Relaxed crystal structures

Cu5FeO8 (F-43m), relaxed in r2SCAN+U:
{"group": "F-43m", "cell": {"a": 8.253}, "sites": [["Cu", "4a", 0, 0, 0], ["Cu", "16e", 0.626, 0.626, 0.626], ["Fe", "4c", 0.25, 0.25, 0.25], ["O", "16e", 0.3821, 0.3821, 0.3821], ["O", "16e", 0.8648, 0.8648, 0.8648]]}

Cu5FeO8 (P-1), relaxed in r2SCAN+U:
{"group": "P-1", "cell": {"a": 5.47, "b": 6.21, "c": 5.491, "alpha": 117.02, "beta": 88.21, "gamma": 68.91}, "sites": [["Cu", "1a", 0, 0, 0], ["Cu", "1d", 0.5, 0, 0], ["Cu", "1c", 0, 0.5, 0], ["Cu", "1e", 0.5, 0.5, 0], ["Cu", "1h", 0.5, 0.5, 0.5], ["Fe", "1b", 0, 0, 0.5], ["O", "2i", 0.2221, 0.0254, 0.2396], ["O", "2i", 0.8058, -0.1007, 0.177], ["O", "2i", 0.2407, 0.5899, 0.2923], ["O", "2i", 0.7276, 0.4857, 0.2274]]}
